Relaxed point defects in Ga2AsSb (P-4m2)

Each is one defect in a periodic cell, named by the atoms that it adds and removes. Nearby atoms may have rearranged, and its site needn't be the most stable one. Unless it was free, the lattice is the bulk crystal's, which may come from another functional.

One interstitial As atom (As13Ga24Sb12, charge -2, atomic moments summing to 0.5 μB), loosely relaxed in r2SCAN+rVV10:
49
Lattice="-4.157 -8.314 -5.8795 4.157 -8.314 5.8795 -8.314 4.157 5.8795" pbc="T T T"
Sb -2.119 -6.272 -2.994
Sb -2.213 -10.358 -2.896
As -5.316 -8.146 -2.768
Ga -2.01 -4.179 -1.456
Ga -2.067 -12.446 -1.383
Ga -2.199 -8.293 -1.296
Ga -6.199 -5.156 -0.896
Ga -6.058 -7.609 -0.551
As -4.041 -4.262 -0.052
As -4.147 -12.331 -0.025
As -0.032 -8.308 0.004
As -8.35 -4.209 -0.005
As -8.347 -8.303 0.091
As -3.931 -8.318 0.462
Ga 0.084 -14.452 1.112
Ga -0.023 -2.191 1.232
Ga -4.274 -2.132 1.153
Ga 0.025 -6.227 1.333
Ga -8.333 -2.089 1.312
Ga -0.066 -10.377 1.376
Ga -8.431 -6.212 1.465
Ga -3.949 -10.486 1.599
Ga -3.937 -6.119 1.553
Sb -2.138 -14.134 2.407
Sb -2.186 -2.14 2.691
Sb -6.19 -10.401 2.943
Sb -6.195 -6.164 2.894
Sb -6.233 -2.13 2.874
Sb -1.908 -6.108 3.103
Sb -1.933 -10.747 3.18
Ga -2.058 -8.41 4.323
Ga -6.145 -8.249 4.412
Ga -6.124 -0.043 4.423
Ga -6.236 -12.509 4.462
Ga 2.089 -8.352 4.461
Ga -6.256 -4.159 4.541
Ga -2.06 -3.951 4.565
As -8.214 -8.186 5.73
As -8.218 -0.078 5.747
As -0.014 -8.358 5.76
As -4.106 -8.318 5.811
As -4.159 -4.127 5.891
Ga -0.129 -6.224 6.953
Ga -4.12 -6.259 7.193
Ga -4.145 -2.073 7.283
Sb -2.025 -6.262 8.747
Sb -6.211 -6.247 8.746
Sb -6.223 -2.078 8.834
As -4.148 -4.192 11.688

One interstitial Sb atom (As12Ga24Sb13, charge +1), loosely relaxed in r2SCAN+rVV10:
49
Lattice="-4.157 -8.314 -5.8795 4.157 -8.314 5.8795 -8.314 4.157 5.8795" pbc="T T T"
Sb -6.232 -6.245 -2.884
Ga -2.129 -8.232 -1.368
Ga -6.2 -8.312 -1.313
Ga -6.069 -4.174 -1.337
Ga -2.046 -4.103 -1.321
Ga -2.09 -12.366 -1.247
As -4.181 -12.46 0.06
As 0.009 -12.436 0.053
As -8.251 -8.348 0.076
As -4.145 -8.314 0.055
As -8.019 -4.183 0.121
As -4.06 -4.187 0.055
Sb -12.046 -4.296 0.325
Ga -0.179 -6.186 1.226
Ga -0.095 -10.293 1.312
Ga -4.181 -10.39 1.415
Ga -8.246 -6.277 1.418
Ga -4.159 -6.255 1.421
Ga -8.247 -2.105 1.431
Ga -4.106 -2.119 1.392
Ga 0.002 -14.423 1.464
Ga 0.037 -2.394 1.592
Sb 1.857 -5.853 2.754
Sb 2.032 -10.419 2.925
Sb -6.243 -10.441 3.029
Sb -2.081 -10.416 2.976
Sb -6.209 -6.261 3.021
Sb -10.316 -6.193 3.026
Sb -2.097 -6.239 2.99
Sb -6.168 -2.075 2.992
Sb -2.088 -2.11 3.035
Sb -10.352 -1.998 2.971
Ga 1.464 -7.871 4.283
Ga -2.145 -8.338 4.518
Ga -6.214 -4.158 4.543
Ga -5.809 -12.518 4.578
Ga -6.243 -8.345 4.561
Ga -2.125 -4.181 4.595
Ga -6.124 -0.001 4.552
As -8.343 -4.109 5.833
As -8.285 0.004 5.804
As -4.169 -8.405 5.895
As -0.149 -8.311 5.972
As -4.188 -4.212 5.968
Ga -4.144 -6.356 7.233
Ga 0 -6.212 7.297
Ga -4.204 -2.135 7.346
Sb -2.052 -6.249 8.863
As -4.628 -4.375 9.679

One interstitial Sb atom (As12Ga24Sb13, charge +3), loosely relaxed in r2SCAN+rVV10:
49
Lattice="-4.157 -8.314 -5.8795 4.157 -8.314 5.8795 -8.314 4.157 5.8795" pbc="T T T"
Sb -4.17 -8.282 -5.792
Sb -2.05 -10.377 -2.894
Sb -6.275 -6.231 -2.873
Sb -2.089 -6.191 -2.873
Ga -2.075 -12.432 -1.318
Ga -6.175 -8.317 -1.346
Ga -2.126 -8.291 -1.34
Ga -6.12 -4.17 -1.308
Ga -2.031 -4.143 -1.277
As -4.159 -12.47 0.01
As -0.029 -12.385 0.036
As -0.038 -8.301 -0.001
As -8.266 -8.214 -0.018
As -4.152 -8.309 0.06
As -4.088 -4.163 0.072
As 0.029 -4.223 0.059
As -8.085 -4.169 0.185
Ga -4.088 -10.411 1.348
Ga -0.072 -10.317 1.357
Ga -0.016 -6.292 1.379
Ga -4.106 -6.241 1.411
Ga -0.024 -14.32 1.486
Ga -8.245 -6.26 1.478
Ga 0.012 -2.259 1.481
Ga -8.298 -2.091 1.485
Ga -4.155 -2.126 1.455
Sb -6.194 -10.428 2.966
Sb -2.078 -10.407 3.016
Sb 2.01 -10.351 3.009
Sb -6.159 -6.266 3.018
Sb -2.053 -6.246 3.006
Sb -6.208 -2.08 3.037
Sb -2.079 -2.092 3.012
Ga -2.166 -8.32 4.547
Ga -6.302 -8.338 4.57
Ga 1.682 -8.256 4.617
Ga -6.269 -4.177 4.562
Ga -2.087 -4.169 4.556
Ga -6.237 -0.011 4.598
Ga -5.867 -12.484 4.653
As -4.225 -8.439 5.892
As -4.179 -4.189 5.925
As -0.227 -8.315 6.074
Ga -4.134 -1.973 7.134
Ga -4.231 -6.37 7.162
Ga -0.017 -6.163 7.285
Sb -6.217 -2.051 8.841
Sb -2.13 -6.244 8.857
As -4.137 -4.154 9.069

One interstitial Sb atom (As12Ga24Sb13, charge -1), relaxed in r2SCAN+rVV10:
49
Lattice="-4.157 -8.314 -5.8795 4.157 -8.314 5.8795 -8.314 4.157 5.8795" pbc="T T T"
Sb -6.142 -6.258 -3.021
Ga -2.086 -12.427 -1.421
Ga -6.145 -8.332 -1.4
Ga -2.042 -8.269 -1.439
Ga -6.032 -4.19 -1.42
Ga -1.944 -4.152 -1.36
As -4.063 -8.232 -0.054
As -4.143 -12.453 -0.023
As -0.041 -12.13 -0.034
As -8.2 -8.296 0.027
As -4.006 -4.117 -0.013
As -7.981 -4.134 0.06
As -1.169 -0.367 0.717
Ga -3.994 -10.323 1.238
Ga 0.028 -10.147 1.327
Ga 0.146 -14.076 1.413
Ga -8.205 -6.222 1.378
Ga -4.059 -6.175 1.352
Ga 0.124 -6.188 1.399
Ga -0.023 -2.312 1.396
Ga -8.216 -2.037 1.373
Ga -4.086 -2.048 1.377
Sb -5.999 -10.324 2.834
Sb -2.012 -10.378 2.935
Sb -10.362 -6.193 2.863
Sb -2.01 -6.247 2.947
Sb -10.29 -2.019 2.932
Sb -6.137 -6.209 2.952
Sb -6.149 -2.061 2.963
Sb -2.067 -2.209 3.07
Ga -5.708 -12.412 4.442
Ga 1.743 -8.458 4.523
Ga -6.274 -8.295 4.512
Ga -2.284 -8.318 4.491
Ga -6.198 -4.134 4.526
Ga -6.092 0.017 4.523
Ga -2.128 -4.245 4.606
Sb -7.906 -11.395 5.199
As -8.293 -4.006 5.838
As -8.188 -0.07 5.847
As -4.244 -8.272 5.927
As -0.285 -8.317 5.878
As -4.167 -4.161 5.958
Ga 0.025 -6.234 7.21
Ga -4.123 -6.195 7.323
Ga -4.054 -2.073 7.301
Sb -6.238 -6.263 8.788
Sb -1.99 -6.197 8.859
Sb -6.146 -2.138 8.906

One interstitial Sb atom (As12Ga24Sb13, charge -3), loosely relaxed in r2SCAN+rVV10:
49
Lattice="-4.157 -8.314 -5.8795 4.157 -8.314 5.8795 -8.314 4.157 5.8795" pbc="T T T"
Sb -5.997 -8.182 -3.132
Sb -2.231 -10.373 -2.84
Ga -2.021 -4.197 -1.458
Ga -2.098 -12.429 -1.263
Ga -2.146 -8.267 -1.305
Ga -6.284 -5.242 -1.01
Ga -6.215 -7.634 -0.677
As -4.156 -4.314 -0.186
As -0.005 -8.285 0
As -8.3 -4.206 0.033
As -4.156 -12.466 0.142
As -8.395 -8.322 0.201
As -4.043 -8.238 0.264
Ga -4.286 -2.224 1.012
Ga 0.054 -2.206 1.188
Ga -0.004 -10.384 1.314
Ga -8.281 -2.077 1.321
Ga -0.072 -14.672 1.388
Ga -3.948 -10.377 1.43
Ga 0.009 -6.232 1.391
Ga -8.456 -6.201 1.516
Ga -3.98 -6.111 1.48
Sb -2.099 -13.254 2.308
Sb -2.179 -2.561 2.483
Sb -6.117 -10.374 2.933
Sb -6.197 -6.179 2.899
Sb -10.39 -2.124 2.876
Sb -6.156 -2.115 2.851
Sb 2.077 -6.209 3.018
Sb -1.934 -10.425 3.09
Sb -1.975 -5.988 3.105
Ga -2.042 -8.214 4.361
Ga -6.141 -12.493 4.451
Ga 2.13 -8.371 4.455
Ga -6.175 -8.251 4.452
Ga -6.24 -4.138 4.514
Ga -6.122 -0.051 4.454
Ga -1.991 -3.862 4.688
As 0.022 -8.383 5.743
As -8.207 -0.125 5.747
As -8.201 -8.295 5.801
As -4.09 -8.311 5.817
As -4.156 -4.113 5.905
Ga -4.041 -6.258 7.198
Ga -4.145 -2.103 7.365
Ga 0.326 -6.785 7.554
Sb -6.162 -6.256 8.732
Sb -1.931 -6.282 8.776
As -4.072 -4.221 11.644

One interstitial Sb atom (As12Ga24Sb13, charge +2, atomic moments summing to 0.6 μB), relaxed in r2SCAN+rVV10:
49
Lattice="-4.157 -8.314 -5.8795 4.157 -8.314 5.8795 -8.314 4.157 5.8795" pbc="T T T"
Sb -4.154 -8.295 -5.727
Sb -2.023 -10.395 -2.862
Sb -6.305 -6.203 -2.861
Sb -2.072 -6.183 -2.833
Ga -6.189 -8.305 -1.354
Ga -2.039 -12.446 -1.277
Ga -2.093 -8.299 -1.325
Ga -6.146 -4.149 -1.293
Ga -1.993 -4.13 -1.246
As -4.151 -8.312 0.041
As 0 -8.326 0.008
As -8.279 -8.227 -0.026
As -0.009 -12.416 0.1
As -4.093 -4.152 0.062
As 0.057 -4.209 0.107
As -8.11 -4.154 0.178
Ga -4.114 -10.415 1.341
Ga -0.035 -10.328 1.396
Ga 0.033 -6.313 1.385
Ga -4.104 -6.242 1.395
Ga -4.182 -2.105 1.441
Ga -0.022 -14.373 1.549
Ga -8.256 -6.257 1.451
Ga 0.029 -2.23 1.533
Ga -8.323 -2.069 1.467
Sb -6.207 -10.454 2.971
Sb -2.091 -10.402 3.003
Sb 2.039 -10.334 3.044
Sb -6.172 -6.292 2.989
Sb -2.033 -6.265 2.968
Sb -6.241 -2.073 3.017
Sb -2.095 -2.078 2.994
Ga -2.181 -8.316 4.541
Ga -6.282 -4.191 4.496
Ga -2.076 -4.174 4.484
Ga -6.321 -8.352 4.567
Ga -6.246 -0.007 4.582
Ga -5.955 -12.485 4.716
Ga 1.781 -8.262 4.732
As -4.176 -4.187 5.803
As -4.241 -8.41 5.885
As -0.015 -4.162 5.871
As -0.24 -8.3 6.05
Ga -4.227 -6.309 7.135
Ga -4.133 -2.022 7.085
Ga -0.051 -6.163 7.291
Sb -2.145 -6.22 8.872
As -4.171 -4.129 8.927
Sb -6.191 -2.071 8.87

One interstitial Sb atom (As12Ga24Sb13, charge -2, atomic moments summing to 0.5 μB), relaxed in r2SCAN+rVV10:
49
Lattice="-4.157 -8.314 -5.8795 4.157 -8.314 5.8795 -8.314 4.157 5.8795" pbc="T T T"
Sb -6.145 -8.049 -3.312
Sb -2.172 -10.386 -2.849
Ga -2.037 -4.204 -1.433
Ga -2.066 -12.471 -1.315
Ga -2.122 -8.277 -1.328
Ga -6.263 -5.195 -0.96
Ga -6.238 -7.615 -0.798
As -4.136 -4.289 -0.126
As -0.003 -8.289 -0.004
As -4.144 -12.449 0.065
As -8.301 -4.212 0.054
As -8.374 -8.336 0.166
As -4.081 -8.297 0.161
Ga -4.207 -2.227 1.153
Ga 0.064 -2.211 1.244
Ga 0.018 -14.579 1.283
Ga -0.006 -10.363 1.334
Ga -8.263 -2.088 1.338
Ga -3.993 -10.379 1.443
Ga -4.009 -6.188 1.432
Ga 0.027 -6.228 1.377
Ga -8.403 -6.23 1.504
Sb -2.029 -13.25 2.359
Sb -2.104 -2.499 2.658
Sb -6.175 -6.196 2.917
Sb -10.376 -2.117 2.879
Sb -6.157 -2.12 2.886
Sb -6.144 -10.401 2.953
Sb 2.091 -6.25 3.001
Sb -1.965 -10.421 3.075
Sb -1.995 -6.098 3.054
Ga -2.022 -8.252 4.434
Ga -6.143 -12.511 4.482
Ga 2.131 -8.374 4.496
Ga -6.136 -8.271 4.459
Ga -6.234 -4.153 4.523
Ga -6.124 -0.059 4.474
Ga -2.065 -4.074 4.684
As 0.036 -8.391 5.806
As -8.192 -8.268 5.789
As -8.224 -0.097 5.762
As -8.223 4.085 5.807
As -4.081 -8.316 5.859
As -4.179 -4.159 5.944
Ga 0.139 -6.374 7.245
Ga -4.075 -6.278 7.257
Ga -4.133 -2.111 7.345
Sb -6.188 -6.263 8.777
Sb -1.953 -6.284 8.8

Sb in place of one Ga atom (As24Ga47Sb25, charge +2), relaxed in r2SCAN+rVV10:
96
Lattice="-4.157 -12.471 5.8795 -4.157 12.471 5.8795 -8.314 -4.157 -11.7591" pbc="T T T"
Ga -10.383 -8.31 -7.233
Ga -10.383 -4.219 -7.204
Ga -6.244 -4.221 -7.198
Ga -10.383 0.078 -7.197
As -8.311 -8.312 -5.878
As -8.315 -4.16 -5.856
As -8.314 0.002 -5.853
Sb -12.475 -14.553 -4.483
Ga -8.299 -10.38 -4.506
Ga -12.469 -10.322 -4.468
Ga -12.46 -6.233 -4.501
Ga -8.31 -6.247 -4.494
Ga -12.45 -2.078 -4.514
Ga -8.311 -2.079 -4.492
Ga -4.163 -2.08 -4.504
Ga -12.466 2.076 -4.499
Ga -8.313 2.098 -4.497
Ga -12.464 6.173 -4.476
Sb -10.377 -10.376 -2.94
Sb -10.39 -6.237 -2.936
Sb -6.234 -6.237 -2.935
Sb -10.389 -2.077 -2.936
Sb -6.233 -2.087 -2.938
Sb -10.391 2.083 -2.938
Sb -6.234 2.078 -2.941
Sb -10.377 6.222 -2.942
Sb -10.221 -14.546 -2.835
Ga -14.544 -8.306 -1.35
Ga -10.389 -8.297 -1.351
Ga -6.236 -8.31 -1.366
Ga -14.474 -4.153 -1.415
Ga -10.366 -4.155 -1.373
Ga -6.236 -4.161 -1.363
Ga -14.479 -0.004 -1.406
Ga -10.372 0.009 -1.374
Ga -6.263 0.001 -1.381
Ga -2.157 0.007 -1.415
Ga -10.391 4.152 -1.354
Ga -6.267 4.164 -1.381
Ga -10.403 -12.397 -1.317
As -8.306 -12.476 0.009
As -12.468 -8.316 0.001
As -8.309 -8.312 0.001
As -12.448 -4.175 -0.007
As -8.308 -4.162 0.004
As -4.158 -4.165 -0.004
As -12.45 0.015 -0.003
As -8.316 -0.002 0.007
As -4.184 -0.018 -0.009
As -8.319 4.157 0.007
As -4.188 4.174 -0.011
As -8.308 8.308 0.012
Ga -12.404 -2.079 1.302
Ga -4.225 2.083 1.298
Ga -8.327 -10.383 1.36
Ga -12.457 -6.242 1.371
Ga -8.315 -6.235 1.369
Ga -4.154 -6.237 1.363
Ga -8.309 -2.08 1.361
Ga -4.171 -2.091 1.365
Ga -8.318 2.081 1.366
Ga -8.317 6.229 1.38
Ga -4.172 6.249 1.367
Sb -6.232 -10.392 2.911
Sb -10.389 -6.23 2.938
Sb -6.23 -6.22 2.933
Sb -2.084 -6.223 2.94
Sb -10.384 -2.08 2.944
Sb -6.24 -2.077 2.937
Sb -2.089 -2.088 2.929
Sb -10.388 2.079 2.942
Sb -6.242 2.077 2.944
Sb -6.238 6.231 2.941
Sb -6.229 10.376 2.934
Sb -2.255 2.087 3.045
Ga -6.314 -8.313 4.467
Ga -10.396 -4.158 4.514
Ga -6.248 -4.148 4.513
Ga -10.392 0.007 4.509
Ga -6.239 -0.002 4.511
Ga -6.24 4.162 4.511
Ga -6.243 8.309 4.515
As -4.162 -8.194 5.782
As -8.319 -4.157 5.877
As -4.162 -4.144 5.864
As -8.316 -0.006 5.874
As -4.164 -0.004 5.884
As -8.315 4.158 5.875
As -4.168 4.154 5.885
As -4.161 8.292 5.87
Ga -8.312 -2.076 7.24
Ga -8.31 2.08 7.223
Sb -6.25 -6.22 8.813
Sb -6.238 -2.098 8.811
Sb -6.233 2.077 8.793
As -8.313 -0.13 11.647

One Sb vacancy (As24Ga48Sb23, charge +3), relaxed in r2SCAN+rVV10:
95
Lattice="-4.157 -12.471 5.8795 -4.157 12.471 5.8795 -8.314 -4.157 -11.7591" pbc="T T T"
Sb -10.319 -2.076 -8.773
Ga -10.406 -8.329 -7.254
Ga -10.408 -4.198 -7.263
Ga -10.413 0.052 -7.258
Ga -6.236 -4.431 -6.987
As -8.324 -8.305 -5.897
As -8.36 -4.135 -5.841
As -8.363 -0.008 -5.839
Ga -12.738 -14.547 -4.792
Ga -12.47 -2.08 -4.552
Ga -12.509 -10.382 -4.527
Ga -8.251 -10.377 -4.52
Ga -8.307 -6.261 -4.487
Ga -12.473 -6.241 -4.546
Ga -8.302 -2.07 -4.45
Ga -12.486 2.081 -4.536
Ga -8.324 2.116 -4.478
Ga -12.532 6.221 -4.523
Ga -4.172 -2.072 -4.443
Sb -10.386 -10.453 -3.013
Sb -10.411 -6.27 -2.958
Sb -10.419 -2.077 -2.953
Sb -10.412 6.29 -2.998
Sb -6.251 -6.227 -2.917
Sb -6.24 -2.071 -2.896
Sb -10.424 2.114 -2.944
Sb -6.26 2.082 -2.913
Ga -14.553 -4.153 -1.452
Ga -14.557 -0.004 -1.455
Ga -10.405 -8.353 -1.369
Ga -14.567 -8.297 -1.375
Ga -6.25 -8.302 -1.354
Ga -10.359 -4.17 -1.4
Ga -10.366 0.014 -1.39
Ga -2.12 -0.001 -1.399
Ga -6.25 -4.152 -1.342
Ga -6.245 0.017 -1.336
Ga -10.386 4.198 -1.347
Ga -6.238 4.161 -1.348
Ga -10.398 -12.191 -1.111
As -12.493 -4.198 -0.061
As -12.503 0.036 -0.052
As -8.287 -12.481 0.048
As -12.489 -8.323 -0.016
As -8.335 -8.326 -0.011
As -8.337 -4.161 0.006
As -4.169 -4.161 -0.005
As -8.333 0.005 0.013
As -4.157 -0.008 0.009
As -8.312 4.17 0.007
As -4.149 4.156 -0.001
As -8.283 8.327 0.058
Ga -12.198 -2.081 1.101
Ga -4.173 -6.24 1.344
Ga -8.347 -10.353 1.404
Ga -12.443 -6.249 1.358
Ga -8.335 -6.241 1.352
Ga -8.378 -2.075 1.362
Ga -4.202 -2.088 1.359
Ga -8.281 2.09 1.363
Ga -4.108 2.08 1.352
Ga -8.324 6.209 1.416
Ga -4.169 6.234 1.356
Sb -6.242 -10.4 2.918
Sb -10.395 -6.254 2.937
Sb -6.248 -6.228 2.906
Sb -2.091 -6.224 2.904
Sb -6.291 -2.081 2.927
Sb -2.118 -2.105 2.931
Sb -10.361 2.105 2.937
Sb -6.193 2.079 2.925
Sb -6.228 6.236 2.942
Sb -6.212 10.382 2.931
Sb -10.472 -2.078 3.003
Ga -6.281 -8.304 4.46
Ga -10.391 -4.2 4.517
Ga -6.254 -4.161 4.492
Ga -6.244 0.004 4.489
Ga -10.392 0.054 4.514
Ga -6.249 4.153 4.5
Ga -6.255 8.316 4.51
As -4.153 -8.274 5.806
As -8.319 -4.165 5.871
As -4.17 -4.168 5.854
As -8.316 -0.004 5.864
As -4.165 -0.006 5.856
As -8.323 4.153 5.865
As -4.165 4.156 5.862
As -4.169 8.311 5.861
Ga -8.311 -2.08 7.22
Ga -8.337 2.08 7.215
Sb -6.25 -6.212 8.806
Sb -6.232 -2.096 8.78
Sb -6.241 2.073 8.759
As -8.299 -0.048 11.697

One As vacancy (As23Ga48Sb24, charge +3), relaxed in r2SCAN+rVV10:
95
Lattice="-4.157 -12.471 5.8795 -4.157 12.471 5.8795 -8.314 -4.157 -11.7591" pbc="T T T"
Ga -10.395 -8.317 -7.248
Ga -10.369 -4.153 -7.209
Ga -6.283 -4.151 -7.215
Ga -10.398 0.018 -7.234
As -8.318 -8.301 -5.899
As -8.316 -0.005 -5.89
As -8.325 -4.158 -5.85
Ga -8.313 -10.359 -4.51
Ga -12.472 -10.284 -4.488
Ga -12.441 -6.226 -4.527
Ga -8.311 -6.247 -4.505
Ga -12.454 -2.095 -4.524
Ga -8.313 -2.062 -4.512
Ga -4.189 -2.08 -4.529
Ga -12.467 1.979 -4.492
Ga -8.315 2.066 -4.513
Ga -12.474 -13.981 -4.194
Ga -12.471 5.683 -4.208
Sb -10.333 -14.559 -2.929
Sb -10.387 -10.377 -2.941
Sb -10.383 -6.236 -2.938
Sb -6.245 -6.243 -2.934
Sb -10.389 -2.068 -2.947
Sb -6.246 -2.079 -2.94
Sb -10.389 2.072 -2.946
Sb -6.249 2.082 -2.94
Sb -10.33 6.26 -2.948
Ga -13.984 -4.152 -1.683
Ga -2.674 0.009 -1.691
Ga -10.389 -12.439 -1.352
Ga -10.376 -8.308 -1.365
Ga -6.242 -8.311 -1.357
Ga -6.239 -4.159 -1.38
Ga -10.287 -4.145 -1.389
Ga -10.416 0.006 -1.373
Ga -6.358 0.004 -1.385
Ga -10.395 4.145 -1.367
Ga -6.27 4.168 -1.381
Ga -14.512 -8.343 -1.348
Ga -14.523 0.046 -1.34
As -8.31 -12.465 0.006
As -12.453 -8.339 -0.006
As -8.314 -8.303 0.006
As -12.33 -4.153 0.044
As -8.275 -4.159 0.015
As -4.181 -4.186 0.002
As -12.472 0.032 0.004
As -8.377 -0.001 0.015
As -4.317 0.009 0.049
As -8.327 4.163 -0.003
As -4.203 4.198 -0.001
As -8.338 8.308 -0.008
Ga -12.422 -6.278 1.343
Ga -4.209 -2.118 1.345
Ga -4.208 2.143 1.349
Ga -8.343 -10.375 1.357
Ga -4.167 -6.251 1.381
Ga -8.317 -6.231 1.376
Ga -8.325 -2.076 1.366
Ga -12.435 -2.026 1.352
Ga -8.339 2.089 1.359
Ga -8.341 6.238 1.366
Ga -4.178 6.271 1.379
Sb -6.23 -10.321 2.934
Sb -6.242 -6.215 2.942
Sb -2.086 -6.233 2.931
Sb -10.39 -2.075 2.945
Sb -6.258 -2.071 2.94
Sb -2.143 -2.047 2.931
Sb -10.401 2.095 2.938
Sb -6.262 2.088 2.934
Sb -2.148 2.063 2.944
Sb -6.258 6.227 2.932
Sb -2.092 6.238 2.933
Sb -6.23 10.333 2.927
Sb -10.387 -6.221 2.951
Ga -6.301 -8.257 4.535
Ga -10.416 -4.139 4.518
Ga -6.271 -4.136 4.512
Ga -10.414 0.016 4.492
Ga -6.228 0.012 4.494
Ga -6.266 4.159 4.51
Ga -6.288 8.276 4.531
As -4.177 -8.169 5.834
As -4.173 -4.116 5.849
As -8.321 0.008 5.838
As -4.164 8.176 5.831
As -8.339 -4.137 5.887
As -4.165 -0.005 5.869
As -8.328 4.149 5.89
As -4.177 4.116 5.86
Ga -8.322 -2.029 7.21
Ga -8.323 2.051 7.212
Sb -6.25 -2.131 8.8
Sb -6.26 2.146 8.813

One interstitial Ga atom (As24Ga49Sb24, charge +3), relaxed in r2SCAN+rVV10:
97
Lattice="-4.157 -12.471 5.8795 -4.157 12.471 5.8795 -8.314 -4.157 -11.7591" pbc="T T T"
Ga -10.389 -8.334 -7.261
Ga -10.396 0.003 -7.263
Ga -10.396 -4.165 -7.239
Ga -6.222 -4.169 -7.187
As -8.331 -4.163 -5.879
As -8.36 -8.336 -5.828
As -8.366 -0.012 -5.823
Ga -12.52 -14.436 -4.531
Ga -12.474 -10.366 -4.515
Ga -8.31 -10.419 -4.478
Ga -12.463 -6.237 -4.54
Ga -8.288 -6.23 -4.501
Ga -12.456 -2.079 -4.546
Ga -8.309 -2.105 -4.479
Ga -4.163 -2.089 -4.491
Ga -12.485 2.05 -4.521
Ga -8.306 2.092 -4.483
Ga -12.51 6.132 -4.511
Sb -10.399 -6.277 -2.955
Sb -10.405 2.051 -2.956
Sb -10.387 -14.425 -2.911
Sb -10.404 -10.419 -2.937
Sb -6.228 -6.253 -2.931
Sb -10.416 -2.086 -2.929
Sb -6.234 -2.097 -2.924
Sb -6.23 2.062 -2.933
Sb -10.387 6.068 -2.859
Ga -14.56 -4.157 -1.54
Ga -14.544 -8.342 -1.378
Ga -10.361 -8.342 -1.356
Ga -6.232 -8.332 -1.365
Ga -10.244 -4.184 -1.419
Ga -6.211 -4.175 -1.366
Ga -14.556 0.011 -1.384
Ga -10.368 -0.003 -1.361
Ga -6.261 -0.011 -1.369
Ga -2.243 -0.022 -1.436
Ga -6.232 4.134 -1.365
Ga -10.414 -12.342 -1.185
Ga -10.403 3.968 -1.193
As -8.291 -12.482 0.038
As -12.461 -8.36 -0.038
As -8.3 -8.337 0.006
As -12.524 -4.166 -0.008
As -8.275 -4.175 0.027
As -4.146 -4.177 0
As -12.469 0.034 -0.043
As -8.316 -0.01 0.007
As -4.203 -0.013 0.024
As -8.288 4.137 0.036
As -4.162 4.151 0.003
As -8.289 8.304 0.013
Ga -8.304 -10.389 1.396
Ga -12.42 -6.359 1.393
Ga -8.299 -6.262 1.366
Ga -4.161 -6.254 1.356
Ga -8.29 -2.074 1.369
Ga -4.163 -2.104 1.362
Ga -12.412 -1.974 1.365
Ga -8.3 2.053 1.392
Ga -4.159 2.085 1.366
Ga -8.31 6.23 1.39
Ga -4.162 6.232 1.362
Ga -14.573 -4.197 1.489
Sb -6.209 -10.383 2.948
Sb -6.229 -6.24 2.93
Sb -10.363 -2.097 2.947
Sb -2.094 -2.08 2.948
Sb -10.385 2.064 2.944
Sb -6.222 2.067 2.945
Sb -2.09 2.06 2.948
Sb -6.223 6.213 2.941
Sb -6.216 10.352 2.931
Sb -10.359 -6.251 2.956
Sb -6.225 -2.096 2.95
Ga -6.263 -8.298 4.507
Ga -10.382 -4.168 4.518
Ga -6.234 -4.173 4.511
Ga -10.392 -0.007 4.506
Ga -6.232 -0.01 4.504
Ga -6.242 4.142 4.513
Ga -6.243 8.288 4.509
As -4.169 -8.262 5.843
As -4.15 8.266 5.848
As -8.312 -4.173 5.873
As -4.148 -4.155 5.862
As -8.313 -0.015 5.861
As -4.16 -0.008 5.872
As -8.32 4.143 5.871
As -4.15 4.146 5.857
Ga -8.317 -2.084 7.212
Ga -8.316 2.064 7.213
Sb -6.237 -6.248 8.801
Sb -6.236 -2.142 8.773
Sb -6.23 2.123 8.761
Sb -6.242 6.229 8.8
As -8.303 0.02 11.709
